Relaxed surfaces of Ni5As4Te2 (P-3m1)

Miller indices refer to the conventional cell with roughly a = 3.7 Å, c = 15.9 Å. A slab's termination, or an adsorbate's site, needn't be the most stable one. Unless it was free, the lattice is the bulk crystal's, which may come from another functional.

A (0001) slab (4 As, 5 Ni and 2 Te atoms), relaxed in RPBE:
11
Lattice="3.6561 0 0 -1.828 3.1662 0 0 0 27.246" pbc="T T F"
Te 1.828 1.055 7.063
Ni 0 0 8.525
As 0 2.111 9.781
Ni 0 0 11.056
As 1.828 1.055 12.371
Ni 0 0 13.623
As 0 2.111 14.875
Ni 0 0 16.19
As 1.828 1.055 17.465
Ni 0 0 18.721
Te 0 2.111 20.183

A (0001) slab with H added as an adsorbate (12 As, 1 H, 15 Ni and 6 Te atoms), relaxed in RPBE with the first 24 atoms held:
34
Lattice="0 6.3325 0 -5.4841 3.1662 0 0 0 27.246" pbc="T T F"
Te -1.828 1.055 5.813
Te -3.656 4.222 5.813
Te 0 4.222 5.813
Ni 0 0 7.275
Ni -1.828 3.166 7.275
Ni -3.656 6.332 7.275
As -3.656 2.111 8.531
As 0 2.111 8.531
As -1.828 5.277 8.531
Ni 0 0 9.806
Ni -1.828 3.166 9.806
Ni -3.656 6.332 9.806
As -1.828 1.055 11.121
As -3.656 4.222 11.121
As 0 4.222 11.121
Ni 0 0 12.373
Ni -1.828 3.166 12.373
Ni -3.656 6.332 12.373
As -3.656 2.111 13.625
As 0 2.111 13.625
As -1.828 5.277 13.625
Ni 0 0 14.94
Ni -1.828 3.166 14.94
Ni -3.656 6.332 14.94
As -3.672 4.231 16.106
As -1.819 1.053 16.289
As -5.477 7.381 16.289
Ni -1.918 3.218 17.396
Ni -5.377 3.224 17.518
Ni -3.653 6.211 17.518
Te -1.702 5.226 18.901
Te -3.549 8.36 18.901
Te -5.33 5.188 19.246
H -4.087 4.47 20.233

A (0001) slab with H added as an adsorbate (12 As, 1 H, 15 Ni and 6 Te atoms), relaxed in RPBE with the first 24 atoms held:
34
Lattice="0 6.3325 0 -5.4841 3.1662 0 0 0 27.246" pbc="T T F"
Te -1.828 1.055 5.813
Te -3.656 4.222 5.813
Te 0 4.222 5.813
Ni 0 0 7.275
Ni -1.828 3.166 7.275
Ni -3.656 6.332 7.275
As -3.656 2.111 8.531
As 0 2.111 8.531
As -1.828 5.277 8.531
Ni 0 0 9.806
Ni -1.828 3.166 9.806
Ni -3.656 6.332 9.806
As -1.828 1.055 11.121
As -3.656 4.222 11.121
As 0 4.222 11.121
Ni 0 0 12.373
Ni -1.828 3.166 12.373
Ni -3.656 6.332 12.373
As -3.656 2.111 13.625
As 0 2.111 13.625
As -1.828 5.277 13.625
Ni 0 0 14.94
Ni -1.828 3.166 14.94
Ni -3.656 6.332 14.94
As -3.652 4.224 16.104
As -0.002 4.234 16.271
As -1.818 7.38 16.271
Ni -5.379 3.227 17.485
Ni -1.902 3.208 17.46
Ni -3.657 6.248 17.46
Te -0.068 2.176 18.934
H -0.685 5.937 18.852
Te -3.633 8.352 18.934
Te -2.259 5.028 19.232

A (0001) slab with H added as an adsorbate (12 As, 1 H, 15 Ni and 6 Te atoms), relaxed in RPBE with the first 24 atoms held:
34
Lattice="0 6.3325 0 -5.4841 3.1662 0 0 0 27.246" pbc="T T F"
Te -1.828 1.055 5.813
Te -3.656 4.222 5.813
Te 0 4.222 5.813
Ni 0 0 7.275
Ni -1.828 3.166 7.275
Ni -3.656 6.332 7.275
As -3.656 2.111 8.531
As 0 2.111 8.531
As -1.828 5.277 8.531
Ni 0 0 9.806
Ni -1.828 3.166 9.806
Ni -3.656 6.332 9.806
As -1.828 1.055 11.121
As -3.656 4.222 11.121
As 0 4.222 11.121
Ni 0 0 12.373
Ni -1.828 3.166 12.373
Ni -3.656 6.332 12.373
As -3.656 2.111 13.625
As 0 2.111 13.625
As -1.828 5.277 13.625
Ni 0 0 14.94
Ni -1.828 3.166 14.94
Ni -3.656 6.332 14.94
As -3.659 4.22 16.203
As -0.009 4.237 16.211
As -1.819 7.373 16.211
Ni -1.847 3.154 17.448
Ni -3.676 6.323 17.448
Ni -5.467 3.176 17.534
Te -1.874 5.251 18.934
Te -0.015 2.311 19.032
H -4.825 3.547 18.958
Te -3.491 8.33 19.032

A (0001) slab (12 As, 15 Ni and 6 Te atoms), relaxed in RPBE with the first 24 atoms held:
33
Lattice="0 6.3325 0 -5.4841 3.1662 0 0 0 27.246" pbc="T T F"
Te -1.828 1.055 5.813
Te -3.656 4.222 5.813
Te 0 4.222 5.813
Ni 0 0 7.275
Ni -1.828 3.166 7.275
Ni -3.656 6.332 7.275
As -3.656 2.111 8.531
As 0 2.111 8.531
As -1.828 5.277 8.531
Ni 0 0 9.806
Ni -1.828 3.166 9.806
Ni -3.656 6.332 9.806
As -1.828 1.055 11.121
As -3.656 4.222 11.121
As 0 4.222 11.121
Ni 0 0 12.373
Ni -1.828 3.166 12.373
Ni -3.656 6.332 12.373
As -3.656 2.111 13.625
As 0 2.111 13.625
As -1.828 5.277 13.625
Ni 0 0 14.94
Ni -1.828 3.166 14.94
Ni -3.656 6.332 14.94
As -1.827 1.054 16.218
As -3.654 4.221 16.212
As -5.482 7.387 16.218
Ni -1.825 3.164 17.472
Ni -3.653 6.332 17.472
Ni -5.482 9.497 17.472
Te -3.654 2.111 18.922
Te -5.481 5.275 18.923
Te -1.827 5.275 18.922

A (0001) slab with S added as an adsorbate (12 As, 15 Ni, 1 S and 6 Te atoms), relaxed in RPBE with the first 24 atoms held:
34
Lattice="0 6.3325 0 -5.4841 3.1662 0 0 0 27.246" pbc="T T F"
Te -1.828 1.055 5.813
Te -3.656 4.222 5.813
Te 0 4.222 5.813
Ni 0 0 7.275
Ni -1.828 3.166 7.275
Ni -3.656 6.332 7.275
As -3.656 2.111 8.531
As 0 2.111 8.531
As -1.828 5.277 8.531
Ni 0 0 9.806
Ni -1.828 3.166 9.806
Ni -3.656 6.332 9.806
As -1.828 1.055 11.121
As -3.656 4.222 11.121
As 0 4.222 11.121
Ni 0 0 12.373
Ni -1.828 3.166 12.373
Ni -3.656 6.332 12.373
As -3.656 2.111 13.625
As 0 2.111 13.625
As -1.828 5.277 13.625
Ni 0 0 14.94
Ni -1.828 3.166 14.94
Ni -3.656 6.332 14.94
As -1.822 1.052 16.001
As -3.65 4.233 16.382
As -0.007 4.211 16.382
Ni -0.192 0.111 17.507
Ni -1.826 2.957 17.458
Ni -3.474 6.435 17.458
Te -3.792 2.189 18.896
Te -0.11 2.147 19.175
Te -1.915 5.354 19.175
S -1.538 0.888 20.86

A (0001) slab with S added as an adsorbate (12 As, 15 Ni, 1 S and 6 Te atoms), relaxed in RPBE with the first 24 atoms held:
34
Lattice="0 6.3325 0 -5.4841 3.1662 0 0 0 27.246" pbc="T T F"
Te -1.828 1.055 5.813
Te -3.656 4.222 5.813
Te 0 4.222 5.813
Ni 0 0 7.275
Ni -1.828 3.166 7.275
Ni -3.656 6.332 7.275
As -3.656 2.111 8.531
As 0 2.111 8.531
As -1.828 5.277 8.531
Ni 0 0 9.806
Ni -1.828 3.166 9.806
Ni -3.656 6.332 9.806
As -1.828 1.055 11.121
As -3.656 4.222 11.121
As 0 4.222 11.121
Ni 0 0 12.373
Ni -1.828 3.166 12.373
Ni -3.656 6.332 12.373
As -3.656 2.111 13.625
As 0 2.111 13.625
As -1.828 5.277 13.625
Ni 0 0 14.94
Ni -1.828 3.166 14.94
Ni -3.656 6.332 14.94
As -1.828 1.055 16.011
As -3.656 4.222 16.373
As 0 4.222 16.373
Ni -0.154 0.089 17.469
Ni -1.828 2.989 17.469
Ni -3.502 6.421 17.469
Te -3.652 2.109 19.054
Te -0.004 2.109 19.054
Te -1.828 5.282 19.054
S -1.828 1.055 20.76

A (0001) slab with S added as an adsorbate (12 As, 15 Ni, 1 S and 6 Te atoms), relaxed in RPBE with the first 24 atoms held:
34
Lattice="0 6.3325 0 -5.4841 3.1662 0 0 0 27.246" pbc="T T F"
Te -1.828 1.055 5.813
Te -3.656 4.222 5.813
Te 0 4.222 5.813
Ni 0 0 7.275
Ni -1.828 3.166 7.275
Ni -3.656 6.332 7.275
As -3.656 2.111 8.531
As 0 2.111 8.531
As -1.828 5.277 8.531
Ni 0 0 9.806
Ni -1.828 3.166 9.806
Ni -3.656 6.332 9.806
As -1.828 1.055 11.121
As -3.656 4.222 11.121
As 0 4.222 11.121
Ni 0 0 12.373
Ni -1.828 3.166 12.373
Ni -3.656 6.332 12.373
As -3.656 2.111 13.625
As 0 2.111 13.625
As -1.828 5.277 13.625
Ni 0 0 14.94
Ni -1.828 3.166 14.94
Ni -3.656 6.332 14.94
As -1.824 1.058 16.199
As -3.66 4.224 16.199
As 0 4.217 16.199
Ni -1.868 3.189 17.501
Ni 0 6.286 17.501
Ni -3.616 6.356 17.501
Te 0 2.111 18.85
Te -3.656 2.111 18.949
Te -1.828 5.277 18.949
S 0 2.111 21.143
